Relaxed structures: P63/mcm Hf5Ge3(0001) on P63/mmc Ru(0001)

1 cell of Hf5Ge3(0001) on 9 of Ru(0001), with [2-1-10] along [11-20]; the film is strained by +2.1% and +2.1% in the plane and −0.8% along its normal. The learned potential PET-MAD placed the film on the substrate, for up to three pairs of terminations. DFT then relaxed up to 6 Å on each side of the interface, with the rest of the substrate held and the rest of the film rigid, and the same atoms of each slab alone.

The interface (15 Ge, 25 Hf and 54 Ru atoms), relaxed in r2SCAN+rVV10:
94
Lattice="8.0975 0 0 -4.0488 7.0126 0 0 0 38.4" pbc="T T F"
Ru 0.001 1.557 6.784
Ru 2.7 1.557 6.784
Ru 5.399 1.557 6.784
Ru -1.349 3.895 6.784
Ru 1.35 3.895 6.784
Ru 4.05 3.895 6.784
Ru -2.698 6.232 6.784
Ru 0.001 6.232 6.784
Ru 2.7 6.232 6.784
Ru 1.35 0.779 8.836
Ru 4.049 0.779 8.836
Ru 6.748 0.779 8.836
Ru 0 3.117 8.836
Ru 2.699 3.117 8.836
Ru 5.399 3.117 8.836
Ru -1.349 5.455 8.836
Ru 1.35 5.455 8.836
Ru 4.049 5.455 8.836
Ru -0.001 1.557 10.987
Ru 2.699 1.557 10.987
Ru 5.398 1.557 10.987
Ru -1.35 3.895 10.987
Ru 1.349 3.895 10.987
Ru 4.048 3.895 10.987
Ru -2.7 6.232 10.987
Ru -0.001 6.232 10.987
Ru 2.699 6.232 10.987
Ru 1.374 0.761 13.137
Ru 4.074 0.771 13.14
Ru 6.765 0.756 13.143
Ru 0.026 3.088 13.137
Ru 2.734 3.106 13.136
Ru 5.435 3.096 13.142
Ru -1.324 5.438 13.141
Ru 1.369 5.446 13.132
Ru 4.077 5.438 13.136
Ru 0.003 1.504 15.245
Ru 1.365 3.89 15.218
Ru 4.103 3.898 15.246
Ru -2.687 6.224 15.222
Ru -0.018 6.252 15.244
Ru 2.697 1.56 15.257
Ru 5.41 1.553 15.267
Ru -1.324 3.892 15.258
Ru 2.71 6.21 15.262
Ru 4.053 0.835 17.348
Ru 0.112 3.03 17.305
Ru 2.729 3.21 17.3
Ru 1.254 5.419 17.305
Ru 1.349 0.734 17.395
Ru 6.695 0.736 17.354
Ru 5.489 3.07 17.358
Ru 4.105 5.447 17.399
Ru -1.368 5.483 17.394
Ge -0.194 1.215 19.44
Ge 4.422 3.88 19.432
Ge -0.19 6.567 19.44
Hf -0.688 3.932 19.549
Hf 2.32 2.118 19.573
Hf 2.389 5.616 19.572
Hf 5.398 1.556 20.411
Hf -2.698 6.225 20.412
Ge 2.937 1.132 22.115
Hf 0.328 2.147 22.099
Ge -1.834 3.891 22.108
Hf 3.406 3.877 22.101
Hf 0.33 5.67 22.104
Ge 2.955 6.657 22.109
Hf 5.399 1.557 23.388
Hf -2.69 6.227 23.387
Ge -0.213 1.171 24.821
Hf 2.377 2.117 24.82
Hf -0.693 3.883 24.819
Ge 4.483 3.893 24.818
Hf 2.369 5.662 24.818
Ge -0.219 6.599 24.819
Hf 5.399 1.55 26.183
Hf -2.698 6.224 26.184
Ge 2.924 1.163 27.552
Hf 0.314 2.091 27.577
Ge -1.793 3.885 27.552
Hf 3.419 3.888 27.574
Hf 0.316 5.677 27.573
Ge 2.923 6.609 27.553
Hf 5.398 1.549 28.95
Hf -2.698 6.223 28.951
Hf 2.351 2.156 30.126
Hf -0.658 3.888 30.126
Hf 2.354 5.624 30.127
Ge -0.248 1.131 30.435
Ge 4.538 3.891 30.434
Ge -0.242 6.645 30.431
Hf 5.389 1.556 31.659
Hf -2.701 6.235 31.659

The strained slab of P63/mcm Hf5Ge3(0001) alone (15 Ge and 25 Hf atoms), relaxed in r2SCAN+rVV10:
40
Lattice="8.0975 0 0 -4.0488 7.0126 0 0 0 25.6" pbc="T T F"
Ge -0.19 1.221 6.564
Ge 4.442 3.882 6.591
Ge -0.203 6.564 6.593
Hf 2.369 2.111 6.816
Hf -0.696 3.882 6.817
Hf 2.335 5.595 6.853
Hf 5.411 1.548 7.766
Hf -2.71 6.234 7.765
Ge 2.938 1.144 9.361
Hf 0.351 2.159 9.368
Ge -1.821 3.892 9.361
Hf 3.407 3.887 9.395
Hf 0.32 5.67 9.396
Ge 2.943 6.649 9.363
Hf 5.404 1.564 10.691
Hf -2.69 6.237 10.69
Ge -0.211 1.177 12.1
Hf 2.379 2.122 12.098
Hf -0.691 3.889 12.097
Ge 4.485 3.898 12.096
Hf 2.371 5.668 12.096
Ge -0.217 6.605 12.097
Hf 5.401 1.556 13.461
Hf -2.696 6.23 13.462
Ge 2.926 1.169 14.83
Ge -1.791 3.891 14.83
Ge 2.925 6.615 14.831
Hf 0.316 2.096 14.855
Hf 3.421 3.893 14.852
Hf 0.318 5.682 14.851
Hf 5.4 1.555 16.229
Hf -2.696 6.229 16.229
Hf 2.353 2.161 17.404
Hf -0.656 3.893 17.404
Hf 2.356 5.629 17.405
Ge -0.246 1.136 17.713
Ge 4.54 3.896 17.712
Ge -0.24 6.651 17.709
Hf 5.391 1.561 18.937
Hf -2.699 6.241 18.937

The interface (15 Ge, 25 Hf and 54 Ru atoms), relaxed in r2SCAN+rVV10:
94
Lattice="8.0975 0 0 -4.0488 7.0126 0 0 0 38.4" pbc="T T F"
Ru 0.001 1.557 6.947
Ru 2.7 1.557 6.947
Ru 5.399 1.557 6.947
Ru -1.349 3.895 6.947
Ru 1.35 3.895 6.947
Ru 4.05 3.895 6.947
Ru -2.698 6.232 6.947
Ru 0.001 6.232 6.947
Ru 2.7 6.232 6.947
Ru 1.35 0.779 8.999
Ru 4.049 0.779 8.999
Ru 6.748 0.779 8.999
Ru 0 3.117 8.999
Ru 2.699 3.117 8.999
Ru 5.399 3.117 8.999
Ru -1.349 5.455 8.999
Ru 1.35 5.455 8.999
Ru 4.049 5.455 8.999
Ru -0.001 1.557 11.151
Ru 2.699 1.557 11.151
Ru 5.398 1.557 11.151
Ru -1.35 3.895 11.151
Ru 1.349 3.895 11.151
Ru 4.048 3.895 11.151
Ru -2.7 6.232 11.151
Ru -0.001 6.232 11.151
Ru 2.699 6.232 11.151
Ru 1.392 0.785 13.28
Ru 4.069 0.766 13.314
Ru 6.74 0.777 13.276
Ru 0.021 3.105 13.349
Ru 2.722 3.07 13.273
Ru 5.427 3.072 13.284
Ru 4.075 5.443 13.314
Ru -1.3 5.454 13.283
Ru 1.345 5.457 13.282
Ru -0.002 1.391 15.348
Ru 4.056 3.706 15.333
Ru -1.481 3.977 15.339
Ru 1.519 3.971 15.346
Ru -2.535 6.323 15.343
Ru 2.543 6.322 15.355
Ru 5.401 1.536 15.61
Ru 2.718 1.561 15.607
Ru -0.011 6.231 15.616
Ru 0.009 3.127 17.01
Ru 4.065 5.44 17.007
Ru 1.288 0.778 17.67
Ru 5.419 3.182 17.66
Ru 1.39 5.389 17.682
Ru 4.055 0.768 17.768
Ru 6.736 0.792 17.898
Ru 2.71 3.058 17.966
Ru -1.311 5.443 17.996
Hf -0.011 3.119 19.309
Hf 4.049 5.456 19.302
Hf 2.118 0.774 20.226
Hf 5.001 2.444 20.221
Hf 0.953 6.119 20.224
Ge 7.241 0.777 20.589
Ge 2.441 3.551 20.592
Ge -1.61 5.013 20.609
Hf -0.006 3.112 21.95
Hf 4.043 5.452 21.948
Ge 0.916 0.774 23.279
Hf 6.08 0.777 23.317
Hf 3.024 2.543 23.314
Ge 5.614 3.496 23.273
Ge 1.558 5.08 23.278
Hf -1.005 6.058 23.295
Hf -0.004 3.115 24.666
Hf 4.045 5.453 24.667
Hf 2.001 0.773 26.03
Ge 7.177 0.782 26.03
Hf 5.063 2.552 26.029
Ge 2.475 3.489 26.03
Ge -1.567 5.074 26.033
Hf 1.022 6.019 26.031
Hf -0.002 3.113 27.433
Hf 4.044 5.451 27.432
Hf 6.077 0.776 28.739
Hf 3.027 2.538 28.734
Hf -1.024 6.021 28.738
Ge 0.881 0.775 28.788
Ge 5.628 3.515 28.789
Ge 1.581 5.047 28.79
Hf -0.003 3.113 30.341
Hf 4.042 5.453 30.34
Hf 2.14 0.775 31.326
Hf 5.008 2.437 31.336
Hf 0.955 6.134 31.332
Ge 7.18 0.777 31.463
Ge 2.485 3.486 31.458
Ge -1.568 5.076 31.464

The strained slab of P63/mcm Hf5Ge3(0001) alone (15 Ge and 25 Hf atoms), relaxed in r2SCAN+rVV10:
40
Lattice="8.0975 0 0 -4.0488 7.0126 0 0 0 25.6" pbc="T T F"
Hf -0.034 3.117 6.689
Hf 4.084 5.411 6.69
Ge 7.239 0.77 7.843
Ge 2.468 3.524 7.845
Ge -1.587 5.02 7.906
Hf 2.038 0.782 8.218
Hf 5.042 2.474 8.181
Hf 1.03 6.039 8.217
Hf 0.022 3.109 9.377
Hf 4.053 5.457 9.378
Ge 0.918 0.777 10.802
Hf 6.127 0.779 10.757
Hf 3.03 2.566 10.757
Ge 5.643 3.516 10.763
Ge 1.585 5.068 10.802
Hf -1.004 6.029 10.778
Hf 0.009 3.108 12.139
Hf 4.059 5.446 12.141
Hf 2.015 0.767 13.504
Ge 7.191 0.776 13.504
Hf 5.077 2.545 13.503
Ge 2.489 3.483 13.504
Ge -1.554 5.067 13.507
Hf 1.035 6.013 13.505
Hf 0.012 3.106 14.907
Hf 4.058 5.445 14.906
Hf 6.09 0.77 16.213
Hf 3.041 2.532 16.208
Hf -1.01 6.014 16.212
Ge 0.895 0.768 16.261
Ge 5.642 3.508 16.263
Ge 1.594 5.04 16.263
Hf 0.011 3.107 17.815
Hf 4.056 5.446 17.814
Hf 2.154 0.768 18.8
Hf 5.022 2.43 18.81
Hf 0.968 6.127 18.806
Ge 7.194 0.77 18.937
Ge 2.498 3.48 18.932
Ge -1.555 5.069 18.938

The interface (15 Ge, 25 Hf and 54 Ru atoms), relaxed in r2SCAN+rVV10:
94
Lattice="8.0975 0 0 -4.0488 7.0126 0 0 0 38.4" pbc="T T F"
Ru 0.001 1.557 6.546
Ru 2.7 1.557 6.546
Ru 5.399 1.557 6.546
Ru -1.349 3.895 6.546
Ru 1.35 3.895 6.546
Ru 4.05 3.895 6.546
Ru -2.698 6.232 6.546
Ru 0.001 6.232 6.546
Ru 2.7 6.232 6.546
Ru 1.35 0.779 8.599
Ru 4.049 0.779 8.599
Ru 6.748 0.779 8.599
Ru 0 3.117 8.599
Ru 2.699 3.117 8.599
Ru 5.399 3.117 8.599
Ru -1.349 5.455 8.599
Ru 1.35 5.455 8.599
Ru 4.049 5.455 8.599
Ru -0.001 1.557 10.75
Ru 2.699 1.557 10.75
Ru 5.398 1.557 10.75
Ru -1.35 3.895 10.75
Ru 1.349 3.895 10.75
Ru 4.048 3.895 10.75
Ru -2.7 6.232 10.75
Ru -0.001 6.232 10.75
Ru 2.699 6.232 10.75
Ru 1.375 0.769 12.917
Ru 4.062 0.76 12.897
Ru 6.781 0.762 12.902
Ru 0.027 3.098 12.905
Ru 2.717 3.098 12.907
Ru 5.431 3.099 12.901
Ru 1.365 5.438 12.895
Ru 4.075 5.447 12.91
Ru -1.328 5.452 12.892
Ru 2.732 1.524 15.034
Ru 5.408 1.497 14.988
Ru 0.02 1.554 15.042
Ru -1.296 3.942 14.964
Ru 1.336 3.905 15.02
Ru 4.06 3.891 14.989
Ru -2.664 6.236 15.038
Ru 2.673 6.219 14.986
Ru 0.005 6.224 15.072
Ru 5.638 2.991 16.928
Ru 2.605 3.075 17.025
Ru 4.042 5.562 17.03
Ru 6.786 0.715 17.113
Ru 4.082 0.802 17.212
Ru 1.356 0.85 17.223
Ru 0.016 3.127 17.239
Ru 1.356 5.435 17.171
Ru -1.378 5.471 17.2
Hf 4.315 3.741 18.709
Ge -1.165 4.234 19.524
Ge 2.778 5.844 19.459
Hf 6.387 1.549 19.617
Hf 1.341 3.115 19.638
Hf -2.65 6.623 19.62
Ge 3.51 1.39 19.739
Hf 0.403 6.093 20.791
Hf 4.389 3.839 21.198
Hf -0.67 3.245 22.336
Hf 3.408 6.739 22.324
Ge 5.317 1.435 22.364
Hf 2.415 1.46 22.414
Ge 1.909 4.213 22.39
Ge -2.08 5.776 22.38
Hf 0.372 6.152 23.704
Hf 4.425 3.804 23.794
Ge 3.506 1.469 25.115
Hf 6.428 1.46 25.116
Hf 1.393 3.239 25.115
Ge -1.196 4.176 25.115
Ge 2.86 5.76 25.118
Hf -2.649 6.706 25.116
Hf 4.423 3.801 26.481
Hf 0.374 6.139 26.48
Ge 5.317 1.437 27.852
Hf 2.437 1.474 27.865
Hf -0.668 3.246 27.862
Ge 1.928 4.208 27.851
Ge -2.073 5.758 27.852
Hf 3.396 6.68 27.864
Hf 4.423 3.802 29.194
Hf 0.368 6.142 29.442
Hf 6.515 1.458 30.393
Hf 1.35 3.169 30.396
Hf -2.69 6.793 30.39
Ge 3.564 1.503 30.647
Ge -1.248 4.204 30.637
Ge 2.859 5.708 30.633
Hf 4.418 3.817 31.897

The strained slab of P63/mcm Hf5Ge3(0001) alone (15 Ge and 25 Hf atoms), relaxed in r2SCAN+rVV10:
40
Lattice="8.0975 0 0 -4.0488 7.0126 0 0 0 26.88" pbc="T T F"
Hf 4.48 3.846 6.703
Ge 3.604 1.521 7.835
Ge -1.158 4.228 7.846
Ge 2.92 5.76 7.865
Hf 6.577 1.498 8.168
Hf 1.416 3.198 8.168
Hf -2.628 6.821 8.187
Hf 0.428 6.17 9.106
Hf 4.493 3.833 9.349
Hf 2.507 1.496 10.694
Ge 5.384 1.463 10.703
Hf -0.597 3.282 10.704
Ge 1.999 4.253 10.712
Ge -2.013 5.784 10.72
Hf 3.469 6.728 10.703
Hf 0.435 6.172 12.042
Hf 4.49 3.824 12.058
Ge 3.567 1.495 13.443
Hf 6.489 1.486 13.443
Hf 1.453 3.265 13.442
Ge -1.135 4.202 13.443
Ge 2.921 5.786 13.446
Hf -2.588 6.732 13.444
Hf 4.484 3.827 14.809
Hf 0.434 6.165 14.807
Hf 2.498 1.5 16.192
Ge 5.378 1.463 16.18
Hf -0.607 3.272 16.19
Ge 1.989 4.234 16.179
Ge -2.013 5.783 16.18
Hf 3.456 6.706 16.192
Hf 4.484 3.828 17.522
Hf 0.429 6.168 17.77
Hf 6.576 1.484 18.721
Hf 1.411 3.195 18.724
Hf -2.63 6.819 18.718
Ge 3.625 1.529 18.975
Ge -1.187 4.23 18.965
Ge 2.92 5.734 18.961
Hf 4.479 3.843 20.225
